Relaxed structures: Fm-3m RbBr(100) on I222 Ag2BaSnS4(001)

2 cells of RbBr(100) on 1 of Ag2BaSnS4(001), with [010] along [100]; the film is strained by +4.3% and −0.2% in the plane and −0.1% along its normal. The learned potential PET-MAD placed the film on the substrate, for up to three pairs of terminations. DFT then relaxed up to 6 Å on each side of the interface, with the rest of the substrate held and the rest of the film rigid, and the same atoms of each slab alone.

The interface (12 Ag, 6 Ba, 12 Br, 12 Rb, 24 S and 6 Sn atoms), relaxed in r2SCAN+rVV10:
72
Lattice="6.8451 0 0 0 7.1502 0 0 0 57.6" pbc="T T F"
S 4.918 1.414 7.244
S 1.908 5.763 7.243
Ag 6.836 0.015 7.313
Sn 3.416 0.009 8.489
Ba 0.001 3.582 8.753
S 4.763 5.752 9.947
S 2.076 1.412 9.959
Ag 6.844 0.006 10.269
Ag 3.42 3.58 11.079
S 5.463 2.164 11.305
S 1.377 4.994 11.307
Ba 3.423 0 12.663
Sn 0 3.575 12.663
S 1.39 2.184 14.042
S 5.455 4.966 14.042
Ag 3.423 3.575 14.187
Ag 0 0 15.185
S 4.813 1.391 15.329
S 2.032 5.759 15.329
Sn 3.423 0 16.708
Ba 0 3.575 16.708
S 2.032 1.391 18.087
S 4.813 5.759 18.087
Ag 0 0 18.231
Ag 3.423 3.575 19.229
S 5.455 2.184 19.374
S 1.39 4.966 19.374
Ba 3.423 0 20.753
Sn 0 3.575 20.753
S 1.39 2.184 22.131
S 5.455 4.966 22.131
Ag 3.423 3.575 22.276
Ag 0 0 23.274
S 4.813 1.391 23.419
S 2.032 5.759 23.419
Sn 3.423 0 24.797
Ba 0 3.575 24.797
S 2.049 1.411 26.167
S 4.803 5.743 26.163
Ag -0.001 0.007 26.369
Ag 3.429 3.579 27.245
S 5.492 2.168 27.51
S 1.362 4.986 27.495
Ba 3.424 7.142 28.743
Sn 0.011 3.579 28.931
S 1.521 2.153 30.132
S 5.345 5.005 30.134
Ag 3.453 3.551 30.293
Br 4.839 1.872 33.073
Br 1.724 5.497 33.175
Rb 1.428 1.899 33.34
Rb 5.138 5.487 33.329
Rb 4.971 1.905 36.583
Rb 1.624 5.489 36.614
Br 1.55 1.917 36.71
Br 5.045 5.481 36.702
Rb 1.585 1.905 40.092
Br 5.007 1.905 40.092
Br 1.585 5.48 40.092
Rb 5.007 5.48 40.092
Br 1.585 1.905 43.515
Rb 5.007 1.905 43.515
Rb 1.585 5.48 43.515
Br 5.007 5.48 43.515
Rb 1.596 1.914 46.949
Br 5.003 1.903 46.942
Br 1.581 5.478 46.942
Rb 5.019 5.489 46.949
Br 1.585 1.903 50.357
Rb 5.008 1.905 50.355
Rb 1.585 5.48 50.355
Br 5.007 5.478 50.357

The strained slab of Fm-3m RbBr(100) alone (12 Br and 12 Rb atoms), relaxed in r2SCAN+rVV10:
24
Lattice="6.8451 0 0 0 7.1502 0 0 0 30.24" pbc="T T F"
Rb 1.581 1.907 6.571
Br 5.009 1.915 6.565
Br 1.58 5.486 6.566
Rb 5.008 5.488 6.571
Br 1.589 1.909 9.976
Rb 5.013 1.905 9.969
Rb 1.592 5.479 9.971
Br 5.013 5.484 9.975
Rb 1.585 1.905 13.41
Br 5.007 1.905 13.41
Br 1.585 5.48 13.41
Rb 5.007 5.48 13.41
Br 1.585 1.905 16.833
Rb 5.007 1.905 16.833
Rb 1.585 5.48 16.833
Br 5.007 5.48 16.833
Rb 1.596 1.914 20.267
Br 5.003 1.903 20.26
Br 1.581 5.478 20.26
Rb 5.019 5.489 20.267
Br 1.585 1.903 23.675
Rb 5.008 1.905 23.673
Rb 1.585 5.48 23.673
Br 5.007 5.478 23.675
